Relaxed surfaces of Bi4Se3S3 (Pmc21)

Miller indices refer to the conventional cell with roughly a = 4.1 Å, b = 11.4 Å, c = 11.9 Å. A slab's termination, or an adsorbate's site, needn't be the most stable one. Unless it was free, the lattice is the bulk crystal's, which may come from another functional.

A (010) slab (8 Bi, 6 S and 6 Se atoms), relaxed in r2SCAN+rVV10 with the first 10 atoms held:
20
Lattice="4.0621 0 0 0 11.5722 0 0 0 24.7102" pbc="T T F"
Se 0 3.435 5.846
Bi 0 0.485 6.624
Se 2.031 6.797 6.811
S 2.031 10.536 7.438
Bi 2.031 4.267 7.623
Bi 0 7.842 8.742
S 0 1.609 8.927
Se 0 5.332 9.8
Bi 2.031 0.393 10.217
S 2.031 8.451 10.49
S 2.031 2.637 11.575
Bi 2.031 6.151 11.784
Se 0 11.107 12.286
S 0 7.479 13.168
Bi 0 1.971 13.474
Bi 2.031 9.972 14.498
S 2.031 4.713 14.624
Se 2.031 0.95 15.328
Bi 0 6.246 15.402
Se 0 9.226 16.282

A (010) slab with H added as an adsorbate (16 Bi, 1 H, 12 S and 12 Se atoms), relaxed in r2SCAN+rVV10 with the first 20 atoms held:
41
Lattice="8.1242 0 0 0 11.5722 0 0 0 24.7102" pbc="T T F"
Se 0 3.435 5.846
Se 4.062 3.435 5.846
Bi 0 0.485 6.624
Bi 4.062 0.485 6.624
Se 2.031 6.797 6.811
Se 6.093 6.797 6.811
S 2.031 10.536 7.438
S 6.093 10.536 7.438
Bi 2.031 4.267 7.623
Bi 6.093 4.267 7.623
Bi 0 7.842 8.742
Bi 4.062 7.842 8.742
S 0 1.609 8.927
S 4.062 1.609 8.927
Se 0 5.332 9.8
Se 4.062 5.332 9.8
Bi 2.031 0.393 10.217
Bi 6.093 0.393 10.217
S 2.031 8.451 10.49
S 6.093 8.451 10.49
S 2.059 2.641 11.529
S 6.063 2.641 11.529
Bi 2.038 6.184 11.798
Bi 6.091 6.184 11.797
Se 0 11.109 12.246
Se 4.063 11.086 12.324
S 4.06 7.49 13.212
Bi 4.06 2.028 13.432
Bi 8.122 1.99 13.414
S 0.01 7.362 13.364
S 2.22 4.537 14.542
S 5.908 4.529 14.533
Bi 2.112 10.036 14.47
Bi 6.009 10.036 14.473
Se 2.007 1.011 15.282
Se 6.11 1.012 15.282
Bi 8.123 5.68 15.323
Bi 4.07 6.111 15.379
Se 4.06 9.433 16.29
Se 0 9.364 16.364
H 0.009 10.699 16.986

A (010) slab with H added as an adsorbate (16 Bi, 1 H, 12 S and 12 Se atoms), relaxed in r2SCAN+rVV10 with the first 20 atoms held:
41
Lattice="8.1242 0 0 0 11.5722 0 0 0 24.7102" pbc="T T F"
Se 0 3.435 5.846
Se 4.062 3.435 5.846
Bi 0 0.485 6.624
Bi 4.062 0.485 6.624
Se 2.031 6.797 6.811
Se 6.093 6.797 6.811
S 2.031 10.536 7.438
S 6.093 10.536 7.438
Bi 2.031 4.267 7.623
Bi 6.093 4.267 7.623
Bi 0 7.842 8.742
Bi 4.062 7.842 8.742
S 0 1.609 8.927
S 4.062 1.609 8.927
Se 0 5.332 9.8
Se 4.062 5.332 9.8
Bi 2.031 0.393 10.217
Bi 6.093 0.393 10.217
S 2.031 8.451 10.49
S 6.093 8.451 10.49
S 2.03 2.641 11.542
S 6.092 2.652 11.566
Bi 2.03 6.135 11.622
Bi 6.093 6.286 12.104
Se 0.018 11.115 12.296
Se 4.044 11.114 12.295
S 0.111 7.575 13.139
S 3.951 7.575 13.141
Bi 0.006 2.009 13.443
Bi 4.048 2.01 13.439
S 2.025 4.383 14.478
Bi 2.034 10.02 14.488
Bi 6.095 10.04 14.46
S 6.084 5.539 15.169
Se 2.029 0.974 15.324
Se 6.091 1.001 15.315
Bi 0.347 6.639 15.494
Bi 3.698 6.639 15.495
H 2.026 3.902 15.737
Se 4.121 9.351 16.314
Se 8.072 9.352 16.316

A (010) slab with H added as an adsorbate (16 Bi, 1 H, 12 S and 12 Se atoms), relaxed in r2SCAN+rVV10 with the first 20 atoms held:
41
Lattice="8.1242 0 0 0 11.5722 0 0 0 24.7102" pbc="T T F"
Se 0 3.435 5.846
Se 4.062 3.435 5.846
Bi 0 0.485 6.624
Bi 4.062 0.485 6.624
Se 2.031 6.797 6.811
Se 6.093 6.797 6.811
S 2.031 10.536 7.438
S 6.093 10.536 7.438
Bi 2.031 4.267 7.623
Bi 6.093 4.267 7.623
Bi 0 7.842 8.742
Bi 4.062 7.842 8.742
S 0 1.609 8.927
S 4.062 1.609 8.927
Se 0 5.332 9.8
Se 4.062 5.332 9.8
Bi 2.031 0.393 10.217
Bi 6.093 0.393 10.217
S 2.031 8.451 10.49
S 6.093 8.451 10.49
S 2.031 2.626 11.574
S 6.093 2.624 11.606
Bi 2.031 6.154 11.616
Bi 6.093 6.234 12.076
Se 0.015 11.073 12.288
Se 4.047 11.073 12.288
S 0.106 7.521 13.15
S 3.956 7.521 13.15
H 2.033 4.217 13.387
Bi 4.067 1.93 13.49
Bi 8.117 1.931 13.488
Bi 2.03 9.942 14.49
Bi 6.093 9.962 14.458
S 2.034 4.254 14.738
S 6.096 5.425 15.093
Se 2.03 0.888 15.336
Se 6.093 0.924 15.337
Bi 0.345 6.556 15.498
Bi 3.721 6.555 15.499
Se 4.124 9.288 16.312
Se 8.062 9.289 16.312

A (010) slab with H added as an adsorbate (16 Bi, 1 H, 12 S and 12 Se atoms), relaxed in r2SCAN+rVV10 with the first 20 atoms held:
41
Lattice="8.1242 0 0 0 11.5722 0 0 0 24.7102" pbc="T T F"
Se 0 3.435 5.846
Se 4.062 3.435 5.846
Bi 0 0.485 6.624
Bi 4.062 0.485 6.624
Se 2.031 6.797 6.811
Se 6.093 6.797 6.811
S 2.031 10.536 7.438
S 6.093 10.536 7.438
Bi 2.031 4.267 7.623
Bi 6.093 4.267 7.623
Bi 0 7.842 8.742
Bi 4.062 7.842 8.742
S 0 1.609 8.927
S 4.062 1.609 8.927
Se 0 5.332 9.8
Se 4.062 5.332 9.8
Bi 2.031 0.393 10.217
Bi 6.093 0.393 10.217
S 2.031 8.451 10.49
S 6.093 8.451 10.49
S 2.012 2.67 11.508
S 6.008 2.744 11.538
Bi 2.038 6.139 11.726
Bi 6.101 6.222 11.947
Se 4.048 11.146 12.283
Se 0.019 11.248 12.341
S 0.077 7.521 13.18
S 4.004 7.507 13.196
Bi 7.872 2.211 13.298
Bi 3.956 2.044 13.386
S 2.049 4.474 14.363
Bi 6.126 10.024 14.545
Bi 2.072 9.797 14.61
S 6.13 4.959 14.78
Se 6.086 1.076 15.262
Bi 0.314 6.215 15.373
Bi 3.783 6.171 15.373
Se 2.07 0.884 15.46
H 3.345 0.739 16.191
Se 4.146 9.297 16.342
Se 8.092 9.282 16.336

A (010) slab with H added as an adsorbate (16 Bi, 1 H, 12 S and 12 Se atoms), relaxed in r2SCAN+rVV10 with the first 20 atoms held:
41
Lattice="8.1242 0 0 0 11.5722 0 0 0 24.7102" pbc="T T F"
Se 0 3.435 5.846
Se 4.062 3.435 5.846
Bi 0 0.485 6.624
Bi 4.062 0.485 6.624
Se 2.031 6.797 6.811
Se 6.093 6.797 6.811
S 2.031 10.536 7.438
S 6.093 10.536 7.438
Bi 2.031 4.267 7.623
Bi 6.093 4.267 7.623
Bi 0 7.842 8.742
Bi 4.062 7.842 8.742
S 0 1.609 8.927
S 4.062 1.609 8.927
Se 0 5.332 9.8
Se 4.062 5.332 9.8
Bi 2.031 0.393 10.217
Bi 6.093 0.393 10.217
S 2.031 8.451 10.49
S 6.093 8.451 10.49
S 2.045 2.715 11.564
S 6.145 2.795 11.591
Bi 2.028 6.148 11.794
Bi 6.09 6.123 11.768
Se 0.001 11.214 12.31
Se 4.045 11.276 12.347
S 0.007 7.468 13.204
S 4.052 7.468 13.2
Bi 4.236 2.251 13.312
Bi 0.044 2.121 13.414
Bi 1.999 9.895 14.519
Bi 6.062 10.053 14.47
S 2.019 4.683 14.701
S 6.088 4.726 14.776
Se 6.082 1.05 15.284
Bi 0.014 6.25 15.447
Bi 4.038 6.259 15.448
Se 2.005 0.908 15.516
H 0.66 0.734 16.106
Se 4.057 9.306 16.282
Se 8.085 9.314 16.289

A (010) slab (16 Bi, 12 S and 12 Se atoms), relaxed in r2SCAN+rVV10 with the first 20 atoms held:
40
Lattice="8.1242 0 0 0 11.5722 0 0 0 24.7102" pbc="T T F"
Se 0 3.435 5.846
Se 4.062 3.435 5.846
Bi 0 0.485 6.624
Bi 4.062 0.485 6.624
Se 2.031 6.797 6.811
Se 6.093 6.797 6.811
S 2.031 10.536 7.438
S 6.093 10.536 7.438
Bi 2.031 4.267 7.623
Bi 6.093 4.267 7.623
Bi 0 7.842 8.742
Bi 4.062 7.842 8.742
S 0 1.609 8.927
S 4.062 1.609 8.927
Se 0 5.332 9.8
Se 4.062 5.332 9.8
Bi 2.031 0.393 10.217
Bi 6.093 0.393 10.217
S 2.031 8.451 10.49
S 6.093 8.451 10.49
S 2.033 2.639 11.574
S 6.095 2.64 11.573
Bi 2.031 6.149 11.785
Bi 6.093 6.149 11.785
Se 0 11.106 12.285
Se 4.062 11.108 12.284
S 4.061 7.478 13.168
S 8.123 7.477 13.167
Bi 0.003 1.972 13.472
Bi 4.065 1.972 13.475
Bi 2.032 9.968 14.496
Bi 6.092 9.967 14.497
S 2.03 4.709 14.617
S 6.09 4.709 14.616
Se 2.033 0.947 15.325
Se 6.09 0.947 15.325
Bi 4.061 6.239 15.397
Bi 8.123 6.243 15.399
Se 0 9.222 16.281
Se 4.061 9.221 16.28

A (010) slab (16 Bi, 12 S and 12 Se atoms), relaxed in HSE06+D4 with the first 20 atoms held:
40
Lattice="8.1242 0 0 0 11.5722 0 0 0 24.7102" pbc="T T F"
Se 0 3.435 5.846
Se 4.062 3.435 5.846
Bi 0 0.485 6.624
Bi 4.062 0.485 6.624
Se 2.031 6.797 6.811
Se 6.093 6.797 6.811
S 2.031 10.536 7.438
S 6.093 10.536 7.438
Bi 2.031 4.267 7.623
Bi 6.093 4.267 7.623
Bi 0 7.842 8.742
Bi 4.062 7.842 8.742
S 0 1.609 8.927
S 4.062 1.609 8.927
Se 0 5.332 9.8
Se 4.062 5.332 9.8
Bi 2.031 0.393 10.217
Bi 6.093 0.393 10.217
S 2.031 8.451 10.49
S 6.093 8.451 10.49
S 2.031 2.618 11.539
S 6.093 2.618 11.539
Bi 2.031 6.161 11.741
Bi 6.093 6.161 11.741
Se 0 11.106 12.237
Se 4.062 11.106 12.237
S 0 7.474 13.1
S 4.062 7.474 13.1
Bi 0 1.954 13.414
Bi 4.062 1.954 13.414
Bi 2.031 9.954 14.387
Bi 6.093 9.954 14.387
S 2.031 4.732 14.549
S 6.093 4.732 14.549
Se 2.031 0.917 15.234
Se 6.093 0.917 15.234
Bi 0 6.247 15.312
Bi 4.062 6.247 15.312
Se 0 9.225 16.159
Se 4.062 9.225 16.159

A (010) slab with H added as an adsorbate (16 Bi, 1 H, 12 S and 12 Se atoms), relaxed in HSE06+D4 with the first 20 atoms held:
41
Lattice="8.1242 0 0 0 11.5722 0 0 0 24.7102" pbc="T T F"
Se 0 3.435 5.846
Se 4.062 3.435 5.846
Bi 0 0.485 6.624
Bi 4.062 0.485 6.624
Se 2.031 6.797 6.811
Se 6.093 6.797 6.811
S 2.031 10.536 7.438
S 6.093 10.536 7.438
Bi 2.031 4.267 7.623
Bi 6.093 4.267 7.623
Bi 0 7.842 8.742
Bi 4.062 7.842 8.742
S 0 1.609 8.927
S 4.062 1.609 8.927
Se 0 5.332 9.8
Se 4.062 5.332 9.8
Bi 2.031 0.393 10.217
Bi 6.093 0.393 10.217
S 2.031 8.451 10.49
S 6.093 8.451 10.49
S 2.058 2.627 11.497
S 6.064 2.625 11.495
Bi 2.036 6.189 11.759
Bi 6.088 6.189 11.754
Se -0.001 11.102 12.197
Se 4.062 11.092 12.262
S 4.067 7.473 13.151
S 8.12 7.335 13.31
Bi 4.059 2.025 13.354
Bi 8.121 1.959 13.376
S 5.912 4.51 14.439
Bi 2.12 10.015 14.358
Bi 6.001 10.015 14.358
S 2.216 4.528 14.459
Se 2.012 0.974 15.185
Se 6.105 0.972 15.185
Bi 8.116 5.646 15.231
Bi 4.079 6.077 15.285
Se 0 9.323 16.198
Se 4.06 9.425 16.166
H -0.001 10.625 16.882

A (010) slab with H added as an adsorbate (16 Bi, 1 H, 12 S and 12 Se atoms), relaxed in HSE06+D4 with the first 20 atoms held:
41
Lattice="8.1242 0 0 0 11.5722 0 0 0 24.7102" pbc="T T F"
Se 0 3.435 5.846
Se 4.062 3.435 5.846
Bi 0 0.485 6.624
Bi 4.062 0.485 6.624
Se 2.031 6.797 6.811
Se 6.093 6.797 6.811
S 2.031 10.536 7.438
S 6.093 10.536 7.438
Bi 2.031 4.267 7.623
Bi 6.093 4.267 7.623
Bi 0 7.842 8.742
Bi 4.062 7.842 8.742
S 0 1.609 8.927
S 4.062 1.609 8.927
Se 0 5.332 9.8
Se 4.062 5.332 9.8
Bi 2.031 0.393 10.217
Bi 6.093 0.393 10.217
S 2.031 8.451 10.49
S 6.093 8.451 10.49
S 2.031 2.616 11.516
S 6.093 2.627 11.537
Bi 2.031 6.153 11.597
Bi 6.093 6.306 12.038
Se 0.018 11.101 12.24
Se 4.044 11.101 12.24
S 0.108 7.577 13.06
S 3.953 7.577 13.06
Bi 0.018 1.979 13.386
Bi 4.045 1.979 13.386
S 2.03 4.371 14.383
Bi 2.031 9.991 14.377
Bi 6.093 10.005 14.354
Se 2.031 0.934 15.228
Se 6.094 0.947 15.221
S 6.092 5.63 15.163
Bi 0.365 6.652 15.398
Bi 3.696 6.653 15.398
H 2.031 3.943 15.66
Se 4.113 9.342 16.191
Se 8.074 9.342 16.191

A (010) slab with CO added as an adsorbate (16 Bi, 1 C, 1 O, 12 S and 12 Se atoms), relaxed in r2SCAN+rVV10 with the first 20 atoms held:
42
Lattice="8.1242 0 0 0 11.5722 0 0 0 24.7102" pbc="T T F"
Se 0 3.435 5.846
Se 4.062 3.435 5.846
Bi 0 0.485 6.624
Bi 4.062 0.485 6.624
Se 2.031 6.797 6.811
Se 6.093 6.797 6.811
S 2.031 10.536 7.438
S 6.093 10.536 7.438
Bi 2.031 4.267 7.623
Bi 6.093 4.267 7.623
Bi 0 7.842 8.742
Bi 4.062 7.842 8.742
S 0 1.609 8.927
S 4.062 1.609 8.927
Se 0 5.332 9.8
Se 4.062 5.332 9.8
Bi 2.031 0.393 10.217
Bi 6.093 0.393 10.217
S 2.031 8.451 10.49
S 6.093 8.451 10.49
S 2.033 2.637 11.581
S 6.091 2.638 11.578
Bi 2.033 6.151 11.784
Bi 6.092 6.151 11.784
Se 0 11.108 12.288
Se 4.062 11.109 12.291
S 0 7.482 13.167
S 4.063 7.472 13.174
Bi 0.001 1.972 13.474
Bi 4.062 1.974 13.474
Bi 2.032 9.962 14.498
Bi 6.091 9.963 14.498
S 2.025 4.708 14.618
S 6.098 4.708 14.616
Se 2.028 0.942 15.327
Se 6.097 0.943 15.329
Bi -0.001 6.245 15.397
Bi 4.062 6.23 15.405
Se -0.001 9.224 16.283
Se 4.062 9.22 16.283
O 4.06 3.528 17.489
C 4.048 2.485 17.924

A (010) slab with CO added as an adsorbate (16 Bi, 1 C, 1 O, 12 S and 12 Se atoms), relaxed in HSE06+D4 with the first 20 atoms held:
42
Lattice="8.1242 0 0 0 11.5722 0 0 0 24.7102" pbc="T T F"
Se 0 3.435 5.846
Se 4.062 3.435 5.846
Bi 0 0.485 6.624
Bi 4.062 0.485 6.624
Se 2.031 6.797 6.811
Se 6.093 6.797 6.811
S 2.031 10.536 7.438
S 6.093 10.536 7.438
Bi 2.031 4.267 7.623
Bi 6.093 4.267 7.623
Bi 0 7.842 8.742
Bi 4.062 7.842 8.742
S 0 1.609 8.927
S 4.062 1.609 8.927
Se 0 5.332 9.8
Se 4.062 5.332 9.8
Bi 2.031 0.393 10.217
Bi 6.093 0.393 10.217
S 2.031 8.451 10.49
S 6.093 8.451 10.49
S 2.035 2.616 11.543
S 6.09 2.616 11.541
Bi 2.032 6.16 11.74
Bi 6.092 6.16 11.74
Se 0 11.103 12.238
Se 4.062 11.101 12.24
S 0 7.476 13.099
S 4.062 7.47 13.106
Bi 0.001 1.95 13.424
Bi 4.062 1.96 13.403
Bi 2.032 9.949 14.391
Bi 6.092 9.95 14.392
S 2.03 4.732 14.531
S 6.094 4.732 14.53
Se 2.029 0.911 15.233
Se 6.096 0.911 15.234
Bi 0 6.244 15.308
Bi 4.062 6.228 15.313
Se 0 9.215 16.159
Se 4.062 9.215 16.159
O 4.063 3.459 17.419
C 4.055 2.415 17.838

A (001) slab (8 Bi, 6 S and 6 Se atoms), relaxed in r2SCAN+rVV10 with the first 7 atoms held:
20
Lattice="4.0621 0 0 0 11.3121 0 0 0 25.2931" pbc="T T F"
S 2.031 9.06 11.077
Bi 2.031 2.391 11.59
Se 0 0.531 12.277
S 2.031 6.271 13.016
Bi 0 8.019 13.625
S 0 3.478 14.073
Se 2.031 9.981 14.867
S 2.031 5.016 7.16
Bi 0 3.415 7.939
S 0 7.955 8.137
Se 2.031 1.294 9.066
Bi 2.031 6.715 9.314
Bi 0 10.367 9.893
Se 0 4.403 10.41
Bi 2.031 4.797 15.248
Bi 0 1.126 15.835
Se 0 6.93 16.15
S 2.031 2.352 17.009
Bi 2.031 9.028 17.346
Se 0 10.763 18.185

A (013) slab (24 Bi, 18 S and 18 Se atoms), relaxed in r2SCAN+rVV10 with the first 28 atoms held:
60
Lattice="4.0621 0 0 0 35.8551 0 0 0 27.9945" pbc="T T F"
Bi 0 7.926 11.655
Bi 2.031 21.262 11.93
Bi 0 15.225 12.022
Se 0 19.28 11.98
Bi 2.031 4.162 12.212
S 2.031 0.029 12.31
Bi 0 34.033 12.322
Bi 2.031 11.612 12.547
Bi 0 29.33 12.84
Se 2.031 31.776 12.864
S 2.031 8.722 13.225
Se 0 5.701 13.463
S 2.031 27.74 13.597
Se 2.031 16.681 13.83
Se 0 13.414 14.056
S 0 2.331 14.211
S 2.031 24.474 14.532
S 0 21.49 14.631
Bi 2.031 0.718 14.945
Se 0 34.224 15.039
Bi 0 18.633 15.305
Se 0 29.987 15.631
Bi 2.031 31.969 15.581
Bi 0 25.932 15.673
Bi 2.031 14.868 15.863
Bi 0 8.885 15.973
S 2.031 10.736 15.961
Bi 2.031 22.319 16.198
S 2.031 2.531 7.404
Bi 0 3.997 8.422
S 2.031 25.226 8.627
Bi 0 23.411 8.838
Se 2.031 21.132 9.211
Bi 0 18.602 9.343
S 0 34.617 9.375
Bi 2.031 0.518 9.499
S 2.031 16.978 9.676
Se 2.031 5.817 10.061
S 0 27.681 10.521
Se 0 2.504 10.645
S 2.031 13.746 10.931
S 0 10.699 11.009
Bi 2.031 26.05 11.183
Se 0 23.571 11.503
Se 2.031 6.591 16.415
Bi 0 4.02 16.618
S 2.031 19.509 16.835
Se 0 16.443 17.071
S 2.031 2.409 17.279
Se 2.031 27.537 17.325
Se 0 24.239 17.8
S 0 13.11 18.063
Bi 2.031 11.491 18.445
Bi 0 29.588 18.516
S 2.031 31.317 18.634
Se 0 9.032 18.682
Bi 2.031 6.735 19.081
Se 0 4.785 19.344
Bi 2.031 25.997 19.517
Se 0 27.5 20.732

A (012) slab (16 Bi, 12 S and 12 Se atoms), relaxed in r2SCAN+rVV10 with the first 20 atoms held:
40
Lattice="4.0621 0 0 0 25.412 0 0 0 24.517" pbc="T T F"
Se 0 3.244 10.44
Bi 2.031 9.225 10.383
Bi 0 12.877 10.383
S 2.031 6.268 10.64
S 0 25.214 10.697
Se 0 16.895 10.924
Se 0 21.174 10.947
Bi 2.031 18.865 11.159
Bi 2.031 23.512 11.192
Se 0 10.792 12.136
Se 2.031 14.058 12.381
Bi 0 1.305 13.219
Bi 0 6.034 13.382
Se 2.031 3.723 13.594
S 2.031 7.868 13.636
S 2.031 25.035 13.74
S 0 18.702 13.865
Bi 2.031 11.972 14.133
Bi 0 15.777 14.122
S 2.031 21.669 14.196
Se 2.031 4.335 7.185
Bi 0 16.582 8.22
S 2.031 14.924 8.329
Bi 0 21.404 8.298
Se 2.031 19.087 8.427
S 2.031 23.205 8.473
S 0 8.639 8.67
Bi 2.031 2.312 8.831
Bi 0 5.892 8.909
S 2.031 11.579 9.094
Se 0 13.347 15.554
Bi 2.031 19.125 15.598
Bi 0 22.607 15.604
S 2.031 16.351 15.815
Se 0 1.528 16.108
Se 0 5.81 16.107
S 0 9.926 16.05
Bi 2.031 3.473 16.246
Bi 2.031 8.266 16.203
Se 0 20.647 17.328
